Relaxed structures: Fm-3m Rb2S(111) on Fd-3m ZnAl2O4(111)

2 cells of Rb2S(111) on 2 of ZnAl2O4(111), with [10-1] along [1-10]; the film is strained by +4.5% and +4.5% in the plane and −3.8% along its normal. The learned potential PET-MAD placed the film on the substrate, for up to three pairs of terminations. DFT then relaxed up to 6 Å on each side of the interface, with the rest of the substrate held and the rest of the film rigid, and the same atoms of each slab alone.

The interface (32 Al, 64 O, 20 Rb, 10 S and 16 Zn atoms), relaxed in r2SCAN+rVV10:
142
Lattice="-2.85 4.9364 0 -8.5501 -4.9364 0 0 0 53.76" pbc="T T F"
Al -5.715 3.277 7.314
Zn -5.801 -3.349 7.898
Zn -2.774 1.69 7.966
O -2.883 -0.165 8.163
O -7 2.537 8.181
O -4.432 2.521 8.17
O -9.844 -2.392 8.385
O -7.229 -2.381 8.354
O -8.526 -0.133 8.357
O -0.029 -0.017 8.445
O -5.674 0.014 8.456
Al -8.518 -3.272 9.28
Al -9.942 -0.804 9.28
Al -7.149 -0.836 9.267
Al -4.36 -0.798 9.425
Al -1.331 -0.769 9.442
Al -5.722 1.559 9.427
O -2.847 -1.644 10.249
O -8.536 -1.638 10.347
O -7.304 -4.216 10.507
O -5.671 -1.467 10.53
O -1.295 0.715 10.527
O -6.956 0.76 10.533
O -4.398 0.752 10.502
O -2.877 3.458 10.528
Zn -5.745 -3.315 11.134
Zn -2.809 1.67 11.173
Al -8.531 -4.925 11.71
Al -5.725 -0.014 11.731
Zn -8.555 -1.647 12.247
Zn -2.846 -1.642 12.265
O -8.55 -3.478 12.96
O -10.137 -0.729 12.96
O -6.963 -0.729 12.96
O -4.437 -0.729 12.96
O -1.263 -0.729 12.96
O -5.7 1.459 12.96
O -5.7 -3.291 13.092
O -2.85 1.645 13.092
Al -7.125 -4.114 14.057
Al -5.7 -1.646 14.057
Al -7.125 0.823 14.057
Al -4.275 0.823 14.057
Al -1.425 0.823 14.057
Al -2.85 3.291 14.057
O -5.7 0 15.022
O 0 0 15.022
O -6.963 -2.562 15.154
O -4.437 -2.562 15.154
O -8.55 0.187 15.154
O -2.85 0.187 15.154
O -4.113 2.375 15.154
O -1.587 2.375 15.154
Zn -8.55 -1.645 15.802
Zn -2.85 -1.646 15.802
Al -5.7 -3.291 16.384
Al -2.85 1.645 16.384
Zn -5.7 0 16.966
Zn 0 0 16.966
O -6.963 -4.02 17.614
O -5.7 -1.833 17.614
O -7.287 0.916 17.614
O -4.113 0.916 17.614
O -1.587 0.916 17.614
O -2.85 3.104 17.614
O -8.55 -1.645 17.746
O -2.85 -1.646 17.746
Al -7.125 -2.468 18.711
Al -4.275 -2.468 18.711
Al -8.55 0 18.711
Al -2.85 0 18.711
Al -4.275 2.468 18.711
Al -1.425 2.468 18.711
O -5.7 -3.291 19.676
O -2.85 1.645 19.676
O -8.55 -3.104 19.809
O -9.813 -0.916 19.809
O -7.287 -0.916 19.809
O -4.113 -0.916 19.809
O -1.587 -0.916 19.809
O -5.7 1.833 19.809
Zn -8.544 -4.933 20.482
Zn -5.706 -0.003 20.472
Al -2.837 -1.638 21.026
Al -8.56 -1.651 21.052
Zn -5.733 -3.31 21.583
Zn -2.81 1.669 21.589
O -9.803 -2.369 22.282
O -7.26 -2.363 22.266
O -4.143 -2.392 22.276
O -8.527 -0.17 22.265
O -2.861 -0.174 22.255
O -4.432 2.547 22.255
O -8.545 -4.933 22.414
O -5.701 0 22.466
Al -7.169 -0.848 23.348
Al -4.225 -0.84 23.347
Al -5.691 1.698 23.347
Al -1.393 -0.804 23.415
Al -8.54 -3.304 23.459
Al -9.982 -0.807 23.458
O -2.864 -1.653 24.314
O -8.515 -1.625 24.331
O -7.225 -4.171 24.413
O -1.288 0.728 24.45
O -4.426 0.736 24.508
Zn -2.805 1.671 24.542
O -2.864 3.457 24.45
O -5.674 -1.437 24.571
O -6.933 0.742 24.571
Zn -5.707 -3.294 24.734
Al -5.644 0.033 25.587
Rb -1.753 -1.01 26.653
Rb -8.816 -1.79 26.873
S -5.5 0.118 27.759
S -8.149 -4.698 28.654
Rb -5.415 -3.124 29.003
Rb -2.425 1.894 29.332
Rb -5.381 0.182 31.414
Rb -11.025 0.213 31.75
S -8.193 1.848 32.516
S -2.493 1.848 32.516
Rb -8.195 -1.442 33.529
Rb -5.345 3.494 33.529
Rb -8.192 1.85 35.793
Rb -2.492 1.85 35.793
S -8.193 -1.443 36.803
S -5.343 3.493 36.803
Rb -11.045 0.203 37.816
Rb -5.345 0.203 37.816
Rb -8.192 -1.441 40.08
Rb -5.342 3.496 40.08
S -11.043 0.202 41.091
S -5.343 0.202 41.091
Rb -8.195 1.849 42.104
Rb -2.495 1.849 42.104
Rb -11.038 0.205 44.373
Rb -5.338 0.205 44.373
S -8.19 1.849 45.416
S -2.49 1.849 45.416
Rb -8.194 -1.443 46.44
Rb -5.344 3.493 46.44

The strained slab of Fm-3m Rb2S(111) alone (20 Rb and 10 S atoms), relaxed in r2SCAN+rVV10:
30
Lattice="-2.85 4.9364 0 -8.5501 -4.9364 0 0 0 33.6" pbc="T T F"
Rb -8.194 -1.435 7.2
Rb -2.482 -1.426 7.175
S -8.198 -4.729 8.214
S -5.345 0.211 8.206
Rb -5.343 -3.084 9.236
Rb -2.497 1.85 9.235
Rb -11.039 0.203 11.523
Rb -5.335 0.205 11.531
S -8.187 1.847 12.501
S -2.487 1.847 12.501
Rb -8.189 -1.443 13.513
Rb -5.339 3.494 13.513
Rb -8.186 1.85 15.777
Rb -2.486 1.85 15.777
S -8.187 -1.444 16.788
S -5.337 3.493 16.788
Rb -11.039 0.203 17.801
Rb -5.339 0.203 17.801
Rb -8.186 -1.441 20.065
Rb -5.336 3.495 20.065
S -11.037 0.202 21.076
S -5.337 0.202 21.076
Rb -8.189 1.848 22.088
Rb -2.489 1.848 22.088
Rb -11.032 0.204 24.357
Rb -5.332 0.204 24.357
S -8.184 1.848 25.401
S -2.483 1.848 25.401
Rb -8.188 -1.444 26.425
Rb -5.338 3.492 26.425
